Relaxed structures from a DFT study of interstitial H in amorphous In-Zn oxide (In:Zn = 1:2)

They can include metastable forms and reference structures, such as a clean host or a free molecule. Learned potentials proposed many of the starting structures, and made any amorphous part.

A periodic cell (HIn24O84Zn48, charge +1), relaxed in r2SCAN:
157
Lattice="12.443 0 0 0 12.443 0 0 0 12.443" pbc="T T T"
Zn 10.826 6.324 0.027
O 8.871 5.932 0.122
O 1.546 6.527 0.116
O 9.01 9.561 0.215
O 3.599 10.759 0.302
Zn 7.707 1.792 0.535
In 3.814 6.146 0.602
In 11.099 9.471 0.601
In 4.345 0.321 0.661
O 4.062 8.235 1.015
O 2.116 0.341 1.074
O 4.812 2.336 1.134
Zn 0.708 1.686 1.164
O 8.511 0.074 1.285
O 11.121 1.989 1.258
O 0.755 9.619 1.4
O 6.603 10.302 1.425
O 11.279 7.517 1.491
O 5.792 5.904 1.62
O 0.786 3.748 1.71
Zn 6.008 8.008 1.72
Zn 3.215 3.251 1.779
In 1.019 7.561 1.848
In 10.513 0.017 1.872
In 7.866 5.199 1.923
O 7.588 3.028 2.097
In 8.418 9.634 2.308
Zn 11.332 3.603 2.356
O 7.874 7.631 2.429
In 3.782 9.96 2.362
O 3.301 5.156 2.491
O 10.432 10.295 2.571
Zn 6.636 11.815 2.664
O 4.515 12 2.715
O 0.025 0.082 2.836
Zn 5.773 2.535 2.826
O 9.837 4.853 2.766
Zn 2.467 0.203 3.067
Zn 10.679 6.573 3.056
Zn 0.462 10.622 3.096
Zn 1.517 4.757 3.215
O 2.595 2.105 3.27
O 0.169 6.173 3.308
O 2.397 7.853 3.45
Zn 8.31 1.822 3.616
In 5.08 5.448 3.602
O 5.136 8.906 3.613
O 6.532 0.966 3.747
O 2.353 10.825 3.826
O 9.876 0.652 3.959
O 7.766 10.704 4.02
O 7.199 5.363 4.067
O 11.447 3.186 4.294
Zn 8.026 7.111 4.333
Zn 10.576 9.415 4.412
O 5.036 3.497 4.45
O 0.025 9.283 4.458
In 11.931 1.129 4.57
Zn 9.588 4.078 4.578
O 9.988 7.519 4.592
Zn 4.939 0.331 4.717
In 0.803 7.392 4.86
In 3.745 8.213 5.043
Zn 6.318 9.745 4.997
O 1.89 4.727 5.138
Zn 8.943 11.804 5.123
In 2.955 2.776 5.195
O 8.252 2.883 5.267
O 4.682 6.347 5.505
Zn 1.385 10.307 5.636
Zn 6.649 3.969 5.66
O 7.297 8.198 5.728
O 0.131 11.87 5.747
O 0.894 2.136 5.891
O 5.573 11.345 5.871
In 12.381 4.174 5.982
O 9.969 10.327 5.999
O 3.67 0.971 6.088
O 10.266 4.816 6.231
Zn 10.528 6.739 6.342
O 1.965 8.44 6.289
Zn 3.311 5.394 6.513
O 0.034 6.342 6.501
O 4.717 8.948 6.709
Zn 6.261 6.956 6.79
Zn 8.638 9.115 6.791
O 8.567 0.088 6.965
Zn 8.08 1.942 6.968
Zn 11.208 11.315 7.099
In 1.324 0.545 7.215
O 3.243 3.61 7.186
O 7.265 5.26 7.231
Zn 6.777 11.91 7.284
O 6.271 2.686 7.406
In 4.205 10.85 7.441
O 2.119 11.037 7.519
Zn 9.119 4.446 7.739
O 9.614 7.688 7.712
Zn 1.315 7.253 7.778
In 4.389 1.95 8.003
O 7.577 10.233 8.016
O 12.274 3.682 8.083
O 3.076 6.458 8.149
O 11.83 0.394 8.172
O 9.168 2.612 8.436
Zn 4.217 8 8.378
Zn 11.105 2.159 8.493
Zn 1.772 3.43 8.538
O 5.268 12.429 8.51
O 2.361 1.58 8.732
Zn 6.31 4.171 8.72
Zn 8.971 11.355 8.72
O 6.123 7.525 8.768
Zn 8.201 6.639 8.897
O 10.802 10.47 8.993
O 0.056 7.274 9.239
O 3.856 9.691 9.317
O 9.8 5.355 9.405
Zn 1.993 10.413 9.428
In 11.881 5.22 9.508
In 10.572 8.42 9.461
Zn 6.913 9.22 9.488
O 4.611 3.683 9.669
Zn 3.421 5.335 9.796
O 1.528 4.767 9.964
O 7.149 5.254 10.092
O 8.555 8.188 10.122
Zn 8.918 1.628 10.187
In 11.455 12.073 10.334
O 10.927 1.627 10.382
O 8.823 12.139 10.448
Zn 5.419 12.213 10.437
O 1.151 11.865 10.455
Zn 2.01 1.214 10.647
Zn 5.97 6.625 10.614
O 6.077 10.291 10.896
Zn 8.734 4.652 11.029
O 4.09 6.827 10.975
O 3.917 0.992 11.09
Zn 0.823 7.679 11.076
O 1.839 9.294 11.079
O 11.304 8.076 11.411
In 4.01 9.117 11.441
Zn 4.424 2.873 11.463
O 11.541 4.725 11.62
O 0.883 2.31 11.721
O 8.764 2.844 11.687
H 6.415 8.855 11.818
Zn 10.937 2.746 11.924
Zn 8.473 7.772 12.029
O 6.36 0.473 12.084
In 1.194 4.353 12.085
O 6.488 7.912 12.097
In 7.69 11.235 12.131
O 3.295 4.207 12.34
In 1.44 11.068 12.424
O 11.585 11.459 12.419

A periodic cell (HIn24O84Zn48, charge +1), relaxed in HSE06:
157
Lattice="12.443 0 0 0 12.443 0 0 0 12.443" pbc="T T T"
Zn 10.825 6.324 0.021
O 8.87 5.933 0.138
O 1.539 6.536 0.127
O 9.008 9.572 0.216
O 3.594 10.759 0.306
Zn 7.727 1.789 0.534
In 3.812 6.157 0.61
In 11.088 9.471 0.598
In 4.332 0.331 0.658
O 4.07 8.242 1.012
O 2.101 0.331 1.061
Zn 0.704 1.688 1.139
O 4.783 2.342 1.138
O 8.531 0.071 1.275
O 11.127 1.982 1.258
O 0.741 9.612 1.388
O 6.608 10.306 1.425
O 11.28 7.522 1.484
O 5.795 5.905 1.631
O 0.804 3.751 1.707
Zn 6.014 8.001 1.711
Zn 3.199 3.264 1.786
In 1.01 7.567 1.847
In 10.512 0.019 1.887
In 7.869 5.191 1.935
O 7.586 3.033 2.092
In 8.413 9.65 2.3
Zn 11.347 3.59 2.367
O 7.877 7.658 2.429
In 3.805 9.977 2.352
O 3.311 5.167 2.492
O 10.419 10.298 2.563
Zn 6.63 11.815 2.667
O 4.516 12.007 2.699
O 0.011 0.077 2.844
Zn 5.77 2.532 2.814
O 9.841 4.847 2.77
Zn 2.471 0.205 3.048
Zn 10.677 6.574 3.047
Zn 0.471 10.617 3.081
Zn 1.524 4.785 3.216
O 2.599 2.102 3.281
O 0.169 6.189 3.306
O 2.378 7.841 3.454
Zn 8.303 1.822 3.624
In 5.086 5.444 3.601
O 5.112 8.918 3.618
O 6.529 0.97 3.743
O 2.36 10.821 3.798
O 9.879 0.654 3.966
O 7.762 10.702 4.016
O 7.199 5.378 4.056
O 11.459 3.174 4.304
Zn 8.028 7.128 4.324
O 5.039 3.506 4.442
Zn 10.575 9.419 4.412
O 0.022 9.296 4.455
In 11.936 1.123 4.571
Zn 9.605 4.077 4.589
O 9.995 7.519 4.59
Zn 4.957 0.336 4.735
In 0.789 7.413 4.851
In 3.732 8.207 5.032
Zn 6.309 9.741 4.997
O 1.881 4.702 5.14
Zn 8.937 11.801 5.128
In 2.944 2.773 5.195
O 8.258 2.888 5.269
O 4.672 6.349 5.489
Zn 1.395 10.318 5.619
Zn 6.652 3.962 5.657
O 7.3 8.201 5.73
O 0.138 11.878 5.755
O 0.886 2.124 5.898
O 5.569 11.34 5.886
In 12.386 4.167 5.986
O 9.971 10.331 6.004
O 3.679 0.992 6.082
O 10.286 4.814 6.237
Zn 10.535 6.738 6.341
O 1.958 8.445 6.274
Zn 3.308 5.39 6.508
O 0.044 6.342 6.475
O 4.694 8.948 6.694
Zn 6.269 6.949 6.782
Zn 8.644 9.11 6.8
O 8.549 0.084 6.969
Zn 8.083 1.941 6.972
Zn 11.217 11.312 7.1
In 1.33 0.546 7.217
O 3.246 3.606 7.178
O 7.272 5.253 7.236
Zn 6.77 11.89 7.307
O 6.269 2.676 7.417
In 4.208 10.838 7.446
O 2.138 11.052 7.511
Zn 9.137 4.437 7.743
O 9.632 7.69 7.72
Zn 1.304 7.245 7.765
In 4.386 1.948 7.987
O 7.582 10.221 8.028
O 12.274 3.685 8.088
O 3.067 6.461 8.141
O 11.856 0.382 8.182
O 9.185 2.602 8.431
Zn 4.219 7.997 8.367
Zn 11.117 2.145 8.512
Zn 1.777 3.432 8.535
O 5.252 12.424 8.515
O 2.367 1.582 8.722
Zn 6.302 4.171 8.722
Zn 8.966 11.353 8.737
O 6.12 7.519 8.762
Zn 8.207 6.628 8.908
O 10.793 10.475 9.017
O 0.044 7.267 9.238
O 3.861 9.684 9.316
O 9.81 5.348 9.407
Zn 2.019 10.422 9.429
In 11.884 5.218 9.512
In 10.567 8.42 9.467
Zn 6.914 9.211 9.497
O 4.603 3.695 9.668
Zn 3.41 5.35 9.806
O 1.521 4.769 9.965
O 7.148 5.251 10.096
O 8.562 8.177 10.125
Zn 8.909 1.617 10.183
In 11.509 12.056 10.325
O 10.913 1.572 10.39
Zn 5.426 12.216 10.446
O 8.689 12.15 10.432
O 1.179 11.86 10.465
Zn 2.025 1.214 10.644
Zn 5.972 6.629 10.613
O 6.06 10.272 10.91
Zn 8.728 4.656 11.039
O 4.094 6.835 10.987
O 3.924 1.004 11.099
Zn 0.819 7.69 11.077
O 1.851 9.295 11.079
O 11.3 8.083 11.407
In 4.009 9.12 11.445
Zn 4.417 2.891 11.467
O 11.55 4.724 11.615
O 0.885 2.324 11.705
O 8.777 2.841 11.68
H 6.411 8.853 11.815
Zn 10.941 2.727 11.913
Zn 8.47 7.779 12.038
O 6.339 0.463 12.123
In 1.196 4.359 12.085
O 6.493 7.914 12.091
In 7.67 11.237 12.139
O 3.289 4.234 12.338
In 1.444 11.051 12.427
O 11.599 11.434 12.394

A periodic cell (HIn24O84Zn48, charge -1), relaxed in r2SCAN:
157
Lattice="12.443 0 0 0 12.443 0 0 0 12.443" pbc="T T T"
In 1.617 10.951 0.012
O 11.46 11.503 0.026
O 8.806 6.003 0.109
O 1.516 6.519 0.148
O 8.915 9.588 0.211
O 3.815 10.784 0.224
Zn 7.696 1.846 0.526
In 3.722 6.138 0.546
In 11.03 9.511 0.606
In 4.356 0.4 0.673
O 4.208 8.195 1.016
O 2.157 0.214 1.147
O 4.819 2.39 1.157
O 8.45 0.097 1.339
Zn 0.717 1.575 1.27
O 11.09 1.959 1.311
Zn 6.132 7.679 1.324
O 0.69 9.645 1.382
O 5.774 5.72 1.519
O 11.194 7.552 1.481
O 6.527 10.464 1.453
O 0.743 3.696 1.746
Zn 3.191 3.242 1.817
In 7.854 5.153 1.924
In 0.93 7.589 1.851
In 10.484 12.43 1.899
O 7.607 3.012 2.125
In 4.449 10.047 2.136
In 8.303 9.631 2.304
Zn 11.306 3.579 2.4
O 3.235 5.162 2.417
O 7.783 7.634 2.388
O 10.309 10.287 2.567
Zn 6.846 12.027 2.668
O 4.586 12.103 2.737
Zn 5.769 2.578 2.847
O 9.807 4.852 2.784
O 0.001 0.037 2.862
Zn 10.609 6.604 3.045
Zn 0.629 10.6 3.12
Zn 2.587 0.102 3.158
O 2.554 2.027 3.248
Zn 1.459 4.801 3.172
O 0.067 6.173 3.295
O 2.299 7.784 3.407
In 4.983 5.535 3.547
Zn 8.338 1.914 3.697
O 5.188 9.01 3.72
O 6.554 1.066 3.855
O 9.845 0.672 3.991
O 7.117 5.407 4.023
O 2.41 10.811 4.039
O 7.761 10.763 4.019
O 11.377 3.14 4.325
Zn 7.934 7.133 4.327
O 4.93 3.544 4.372
O 12.439 9.247 4.399
Zn 10.56 9.44 4.394
In 11.921 1.099 4.589
Zn 9.577 4.131 4.625
O 9.899 7.54 4.572
Zn 4.971 0.358 4.771
In 0.814 7.346 4.855
In 3.594 8.482 4.921
O 1.78 4.647 5.043
Zn 6.353 9.807 5.063
In 2.884 2.811 5.155
O 4.362 6.559 5.215
Zn 8.934 11.829 5.171
O 8.172 3.022 5.317
Zn 6.469 3.975 5.649
Zn 1.303 10.312 5.698
O 7.314 8.234 5.765
O 0.088 11.855 5.82
O 0.854 2.092 5.92
O 5.605 11.383 5.942
In 12.389 4.166 5.974
O 9.971 10.362 5.999
O 3.659 1.026 6.069
O 10.332 4.833 6.244
Zn 10.554 6.767 6.3
O 1.894 8.505 6.296
O 0.052 6.354 6.513
Zn 3.807 5.372 6.652
Zn 6.033 7.154 6.715
O 4.677 8.912 6.702
Zn 8.662 9.145 6.833
O 8.587 0.152 7
Zn 8.13 2.027 6.999
O 5.792 5.252 6.995
In 1.341 0.524 7.244
O 3.189 3.62 7.152
Zn 11.179 11.321 7.175
Zn 6.795 11.997 7.363
O 6.316 2.62 7.471
H 8.109 5.619 7.462
In 4.244 10.823 7.484
O 2.162 11.049 7.618
Zn 1.365 7.228 7.744
O 9.788 7.809 7.673
Zn 9.295 4.527 7.875
In 4.37 1.981 7.979
O 7.589 10.272 8.043
O 12.283 3.722 8.097
O 11.864 0.391 8.248
O 3.094 6.451 8.174
O 9.265 2.677 8.448
Zn 4.219 7.98 8.44
O 5.233 0.036 8.504
Zn 11.188 2.167 8.533
Zn 1.772 3.443 8.507
Zn 6.194 4.241 8.632
O 2.341 1.589 8.76
Zn 8.234 6.692 8.804
O 6.164 7.586 8.781
Zn 8.968 11.357 8.793
O 10.804 10.499 9.054
O 0.163 7.289 9.276
O 3.963 9.689 9.346
O 9.926 5.464 9.538
In 10.667 8.417 9.465
Zn 2.091 10.387 9.512
In 11.967 5.245 9.579
Zn 6.948 9.23 9.562
O 4.558 3.647 9.657
Zn 3.395 5.305 9.793
O 1.53 4.693 10.022
O 7.174 5.202 9.98
O 8.631 8.184 10.05
Zn 8.967 1.705 10.191
O 10.973 1.675 10.426
In 11.466 12.098 10.412
Zn 5.41 12.328 10.427
O 1.162 11.806 10.546
O 8.866 12.222 10.478
Zn 5.976 6.536 10.562
Zn 1.979 1.191 10.663
O 6.157 10.522 10.791
Zn 8.728 4.71 11.023
O 4.078 6.737 10.95
O 3.89 1.016 11.115
Zn 0.917 7.722 11.1
O 2.039 9.257 11.143
O 11.376 8.133 11.424
In 4.427 9.108 11.431
Zn 4.397 2.896 11.452
O 8.787 2.902 11.712
O 11.546 4.73 11.708
O 0.895 2.224 11.834
O 6.366 7.964 11.828
Zn 8.317 7.845 11.932
Zn 10.928 2.755 11.998
O 6.378 0.596 12.081
In 1.161 4.287 12.147
In 7.665 11.298 12.104
O 3.245 4.162 12.35
Zn 10.769 6.378 12.432

A periodic cell (HIn24O84Zn48, charge -1), relaxed in HSE06:
157
Lattice="12.443 0 0 0 12.443 0 0 0 12.443" pbc="T T T"
In 1.649 10.934 0.014
O 11.412 11.503 0.02
O 8.809 6 0.125
O 1.517 6.534 0.157
O 8.911 9.598 0.209
O 3.825 10.779 0.226
Zn 7.707 1.842 0.524
In 3.718 6.151 0.548
In 11.02 9.52 0.601
In 4.353 0.402 0.672
O 4.221 8.199 1.011
O 2.153 0.204 1.132
O 4.8 2.387 1.154
O 8.452 0.093 1.338
Zn 0.709 1.571 1.26
O 11.087 1.962 1.309
Zn 6.142 7.666 1.316
O 0.679 9.654 1.362
O 6.532 10.46 1.45
O 5.785 5.717 1.524
O 11.2 7.565 1.472
O 0.755 3.709 1.746
Zn 3.185 3.258 1.817
In 0.925 7.606 1.842
In 7.859 5.142 1.936
In 10.478 12.436 1.896
O 7.605 3.013 2.122
In 4.473 10.049 2.127
In 8.304 9.645 2.291
Zn 11.32 3.568 2.413
O 3.246 5.182 2.412
O 7.785 7.663 2.388
O 10.298 10.293 2.557
Zn 6.851 12.026 2.662
O 4.59 12.097 2.718
Zn 5.766 2.568 2.836
O 9.81 4.851 2.79
O 12.424 0.055 2.858
Zn 10.613 6.605 3.033
Zn 2.594 0.118 3.139
Zn 0.623 10.616 3.101
O 2.565 2.036 3.247
Zn 1.469 4.834 3.172
O 0.077 6.202 3.288
O 2.274 7.82 3.406
In 4.996 5.519 3.54
Zn 8.328 1.912 3.705
O 5.149 9.028 3.731
O 6.55 1.062 3.851
O 9.844 0.672 3.994
O 7.123 5.418 4.007
O 7.758 10.757 4.012
O 2.383 10.85 4.027
O 11.38 3.127 4.335
Zn 7.939 7.146 4.317
O 4.935 3.546 4.361
O 12.423 9.282 4.395
Zn 10.545 9.449 4.391
In 11.917 1.093 4.591
Zn 9.588 4.131 4.636
O 9.909 7.54 4.568
Zn 4.984 0.347 4.782
In 0.782 7.401 4.838
In 3.592 8.437 4.929
O 1.767 4.608 5.036
Zn 6.347 9.8 5.05
In 2.876 2.802 5.154
O 4.354 6.53 5.194
Zn 8.927 11.829 5.174
O 8.174 3.026 5.32
Zn 6.463 3.969 5.649
Zn 1.321 10.337 5.673
O 7.316 8.236 5.764
O 0.081 11.865 5.831
O 0.847 2.076 5.924
In 12.395 4.161 5.971
O 9.963 10.366 6.004
O 5.59 11.362 5.954
O 3.674 1.044 6.058
O 10.355 4.832 6.246
Zn 10.558 6.766 6.3
O 1.888 8.518 6.279
O 0.064 6.362 6.473
Zn 3.821 5.367 6.663
Zn 6.048 7.162 6.734
O 4.659 8.89 6.708
Zn 8.667 9.136 6.842
O 8.558 0.147 7.003
Zn 8.121 2.025 7.003
O 5.803 5.257 6.993
O 3.193 3.612 7.145
Zn 11.188 11.309 7.18
In 1.328 0.524 7.253
Zn 6.78 11.967 7.377
O 6.304 2.612 7.478
H 8.121 5.611 7.462
In 4.24 10.799 7.488
O 2.175 11.065 7.621
Zn 1.357 7.218 7.723
O 9.812 7.813 7.681
Zn 9.329 4.514 7.881
In 4.363 1.971 7.963
O 12.286 3.728 8.095
O 7.596 10.26 8.057
O 3.085 6.45 8.174
O 11.873 0.379 8.263
O 9.275 2.662 8.441
O 5.213 0.024 8.504
Zn 11.199 2.161 8.544
Zn 1.778 3.44 8.504
Zn 4.215 7.974 8.457
Zn 6.18 4.237 8.634
O 2.34 1.583 8.754
Zn 8.252 6.665 8.828
O 6.158 7.583 8.789
Zn 8.968 11.361 8.795
O 10.802 10.5 9.067
O 0.157 7.279 9.272
O 3.966 9.689 9.355
O 9.942 5.444 9.549
In 10.668 8.42 9.468
Zn 2.104 10.403 9.52
In 11.976 5.241 9.586
Zn 6.958 9.218 9.572
O 4.545 3.647 9.656
Zn 3.383 5.31 9.806
O 1.524 4.686 10.027
O 7.171 5.192 9.986
O 8.645 8.169 10.054
Zn 8.973 1.701 10.189
O 10.974 1.649 10.431
In 11.474 12.087 10.42
Zn 5.404 12.319 10.43
O 8.819 12.226 10.473
Zn 5.98 6.538 10.562
O 1.158 11.798 10.572
Zn 1.979 1.185 10.666
O 6.157 10.514 10.801
Zn 8.722 4.709 11.036
O 4.083 6.738 10.96
O 3.888 1.014 11.125
Zn 0.915 7.733 11.098
O 2.05 9.258 11.144
O 11.375 8.147 11.418
In 4.443 9.11 11.437
Zn 4.385 2.901 11.454
O 8.794 2.896 11.707
O 11.563 4.735 11.707
O 0.9 2.237 11.833
O 6.372 7.965 11.824
Zn 8.322 7.851 11.938
Zn 10.939 2.749 11.99
O 6.368 0.586 12.098
In 7.659 11.303 12.104
In 1.164 4.291 12.153
O 3.242 4.185 12.347
Zn 10.772 6.382 12.428

A periodic cell (In24O84Zn48), relaxed in r2SCAN:
156
Lattice="12.443 0 0 0 12.443 0 0 0 12.443" pbc="T T T"
O 8.789 5.99 0.076
O 1.522 6.508 0.095
O 8.967 9.596 0.224
O 3.68 10.748 0.352
Zn 7.718 1.824 0.534
In 3.756 6.135 0.526
In 11.057 9.482 0.581
In 4.343 0.315 0.685
O 4.085 8.201 1.047
O 2.097 0.29 1.08
Zn 0.687 1.643 1.197
O 4.777 2.332 1.151
O 8.494 0.102 1.302
O 11.084 1.964 1.266
O 0.709 9.625 1.389
O 6.561 10.4 1.422
O 5.766 5.81 1.525
O 11.214 7.534 1.456
Zn 6.028 7.9 1.482
O 0.686 3.725 1.686
Zn 3.18 3.238 1.78
In 0.976 7.569 1.813
In 7.829 5.177 1.889
In 10.492 12.442 1.88
O 7.577 3.01 2.114
In 8.352 9.664 2.296
Zn 11.256 3.576 2.367
O 3.216 5.154 2.397
O 7.78 7.666 2.381
In 3.788 9.947 2.384
O 10.383 10.293 2.572
O 9.793 4.87 2.743
Zn 6.613 11.866 2.689
Zn 5.753 2.512 2.828
O 4.48 12.033 2.766
O 12.436 0.068 2.86
Zn 10.632 6.599 3.025
Zn 2.436 0.19 3.08
Zn 1.436 4.744 3.143
Zn 0.448 10.595 3.104
O 2.49 2.097 3.243
O 0.11 6.197 3.256
O 2.349 7.909 3.389
In 5.003 5.457 3.5
Zn 8.283 1.817 3.658
O 5.089 9.001 3.697
O 6.498 0.976 3.817
O 2.326 10.816 3.837
O 9.847 0.65 3.988
O 7.154 5.371 4.003
O 7.761 10.739 4.023
O 11.316 3.165 4.314
Zn 7.924 7.126 4.294
O 4.939 3.497 4.371
O 12.434 9.232 4.447
Zn 10.549 9.409 4.399
In 11.9 1.119 4.592
Zn 9.47 4.131 4.557
O 9.9 7.528 4.55
Zn 4.857 0.295 4.74
In 0.834 7.332 4.826
O 1.718 4.662 5.023
In 3.685 8.267 5.043
Zn 6.325 9.789 4.975
In 2.864 2.851 5.155
O 4.43 6.381 5.232
Zn 8.94 11.798 5.154
O 8.15 2.944 5.28
Zn 6.49 3.957 5.614
Zn 1.356 10.26 5.636
O 7.306 8.243 5.718
O 0.154 11.832 5.754
O 0.81 2.12 5.932
In 12.318 4.188 5.925
O 5.515 11.31 5.918
O 9.973 10.319 6.013
O 3.57 1.015 6.052
O 10.155 4.886 6.207
Zn 10.502 6.808 6.29
O 1.933 8.436 6.278
O 12.426 6.355 6.479
Zn 4.023 5.319 6.772
Zn 6.132 7.211 6.833
O 4.713 8.768 6.812
Zn 8.618 9.148 6.827
O 8.546 0.1 6.972
Zn 8.087 1.971 6.963
O 6.08 5.278 7.042
O 3.231 3.626 7.146
Zn 11.24 11.284 7.113
In 1.409 0.49 7.172
Zn 6.749 11.95 7.298
O 6.285 2.588 7.448
In 4.273 10.705 7.537
O 2.191 10.986 7.575
Zn 1.393 7.144 7.716
O 9.584 7.681 7.72
Zn 9.575 4.328 7.894
In 4.349 1.936 7.976
O 7.544 10.251 8.044
O 12.176 3.74 8.056
O 11.91 0.338 8.186
O 3.131 6.39 8.184
O 9.241 2.55 8.431
Zn 1.722 3.444 8.428
Zn 11.22 2.081 8.505
O 5.218 12.438 8.487
Zn 4.233 7.897 8.617
O 2.314 1.607 8.723
Zn 6.237 4.151 8.664
Zn 8.955 11.36 8.73
O 6.234 7.584 8.856
Zn 8.235 6.729 8.969
O 10.796 10.466 8.978
O 0.136 7.292 9.212
O 9.861 5.425 9.448
In 10.636 8.422 9.447
O 3.965 9.648 9.41
Zn 2.083 10.372 9.496
In 11.952 5.273 9.559
Zn 6.959 9.269 9.623
O 4.603 3.589 9.676
Zn 3.41 5.217 9.826
O 7.221 5.231 9.921
O 1.513 4.681 9.953
Zn 8.959 1.623 10.21
O 8.645 8.258 10.153
O 10.962 1.607 10.381
In 11.47 12.038 10.351
Zn 5.422 12.348 10.416
O 1.164 11.832 10.475
O 8.868 12.147 10.459
Zn 1.965 1.208 10.635
Zn 6.008 6.539 10.635
O 6.12 10.533 10.834
O 4.098 6.691 10.917
Zn 8.724 4.666 11.028
O 3.865 0.966 11.118
Zn 0.905 7.731 11.064
O 1.971 9.287 11.131
O 11.376 8.097 11.388
Zn 4.41 2.829 11.482
In 4.435 9.182 11.54
O 11.52 4.746 11.63
O 0.836 2.28 11.747
O 8.794 2.87 11.681
Zn 10.99 2.725 11.924
O 6.321 7.97 11.916
Zn 8.269 7.867 12.028
O 6.368 0.595 12.08
In 1.16 4.327 12.102
In 7.66 11.29 12.138
O 3.248 4.155 12.311
Zn 10.751 6.376 12.415
In 1.506 11.003 12.419
O 11.557 11.461 12.426

A periodic cell (HIn24O84Zn48, charge +1), relaxed in r2SCAN:
157
Lattice="12.443 0 0 0 12.443 0 0 0 12.443" pbc="T T T"
O 8.853 5.959 0.114
O 1.528 6.515 0.106
O 9.007 9.581 0.226
O 3.652 10.718 0.37
Zn 7.723 1.746 0.526
In 3.732 6.164 0.503
In 11.099 9.485 0.581
In 4.354 0.289 0.699
H 6.197 6.414 0.71
O 2.115 0.311 1.066
Zn 0.717 1.662 1.125
O 4.041 8.194 1.076
O 4.794 2.319 1.157
O 5.896 5.621 1.241
O 8.569 0.044 1.26
O 11.152 2.013 1.252
O 0.776 9.637 1.429
O 6.608 10.375 1.426
O 11.268 7.532 1.484
O 0.851 3.761 1.708
Zn 5.976 8.451 1.651
Zn 3.192 3.251 1.755
In 7.973 5.02 1.847
In 1.005 7.574 1.82
In 10.546 0.042 1.86
O 7.606 2.929 2.112
In 8.466 9.736 2.312
Zn 11.414 3.593 2.378
O 7.735 7.785 2.36
In 3.567 9.916 2.439
O 3.39 5.215 2.454
O 10.493 10.315 2.59
Zn 6.522 11.78 2.746
Zn 5.755 2.489 2.838
O 9.894 4.82 2.765
O 4.444 11.978 2.778
O 0.035 0.118 2.858
Zn 10.703 6.559 3.04
Zn 2.399 0.229 3.069
Zn 0.373 10.629 3.123
Zn 1.587 4.788 3.201
O 2.597 2.129 3.271
O 0.208 6.184 3.286
O 2.388 7.958 3.426
In 5.13 5.446 3.549
Zn 8.291 1.757 3.644
O 5.081 9.005 3.635
O 6.49 0.945 3.796
O 7.194 5.405 3.851
O 2.256 10.877 3.877
O 9.88 0.636 3.98
O 7.756 10.72 4.039
Zn 7.978 7.168 4.204
O 11.453 3.179 4.312
O 5.042 3.511 4.437
Zn 10.548 9.39 4.448
O 9.953 7.5 4.548
O 12.436 9.285 4.505
In 11.921 1.122 4.61
Zn 9.595 4.047 4.581
Zn 4.859 0.276 4.737
In 0.802 7.411 4.847
Zn 6.314 9.741 5.021
O 1.898 4.736 5.122
In 3.763 8.189 5.062
In 2.93 2.767 5.203
Zn 8.943 11.796 5.152
O 8.224 2.89 5.252
O 4.706 6.326 5.452
Zn 6.573 3.883 5.696
O 7.309 8.179 5.692
Zn 1.382 10.303 5.667
O 0.115 11.86 5.782
O 0.886 2.133 5.918
O 5.558 11.325 5.905
In 12.376 4.19 5.98
O 9.948 10.312 6.027
O 3.621 0.964 6.1
O 10.245 4.824 6.225
Zn 10.488 6.748 6.325
O 1.981 8.425 6.278
Zn 3.343 5.38 6.48
O 0.01 6.355 6.474
O 4.751 8.876 6.737
Zn 6.281 6.955 6.787
Zn 8.598 9.109 6.817
O 8.56 0.084 6.982
Zn 8.101 1.941 6.965
Zn 11.197 11.305 7.129
In 1.345 0.514 7.227
O 3.244 3.606 7.181
O 7.2 5.203 7.15
Zn 6.767 11.918 7.31
O 6.264 2.631 7.403
In 4.239 10.778 7.491
O 2.147 11.002 7.549
Zn 9.075 4.478 7.728
O 9.598 7.689 7.727
Zn 1.323 7.234 7.759
In 4.37 1.931 8.011
O 12.258 3.694 8.072
O 3.082 6.43 8.11
O 7.552 10.221 8.05
O 11.84 0.398 8.189
O 9.166 2.637 8.433
Zn 4.249 7.937 8.435
Zn 11.102 2.162 8.494
Zn 1.746 3.414 8.518
O 5.251 12.434 8.511
O 2.349 1.579 8.742
Zn 6.303 4.136 8.698
Zn 8.953 11.342 8.745
O 6.183 7.505 8.777
Zn 8.197 6.674 8.953
O 10.791 10.478 9.011
O 0.069 7.281 9.225
O 3.936 9.644 9.343
O 9.794 5.372 9.392
In 11.874 5.234 9.496
In 10.572 8.427 9.478
Zn 2.075 10.361 9.474
Zn 6.917 9.214 9.574
O 4.612 3.635 9.665
Zn 3.416 5.281 9.745
O 1.513 4.754 9.945
O 7.157 5.217 10.043
Zn 8.916 1.651 10.187
O 8.571 8.201 10.182
In 11.487 12.087 10.335
O 10.921 1.637 10.386
O 8.804 12.17 10.444
Zn 5.425 12.264 10.44
O 1.179 11.832 10.451
Zn 5.962 6.564 10.627
Zn 2.019 1.189 10.652
O 4.047 6.772 10.897
O 6.086 10.406 10.868
Zn 8.737 4.669 11.014
Zn 0.888 7.709 11.041
O 3.914 0.976 11.123
O 1.965 9.271 11.123
O 11.369 8.104 11.404
Zn 4.425 2.858 11.481
In 4.313 9.122 11.506
O 11.524 4.748 11.613
O 0.878 2.296 11.704
O 8.771 2.867 11.707
Zn 10.911 2.766 11.923
O 6.365 0.503 12.116
In 1.169 4.339 12.057
O 6.303 7.788 12.117
Zn 8.245 7.838 12.095
In 7.687 11.242 12.11
O 3.264 4.178 12.342
Zn 10.789 6.385 12.42
In 1.502 11.016 12.405
O 11.61 11.464 12.418
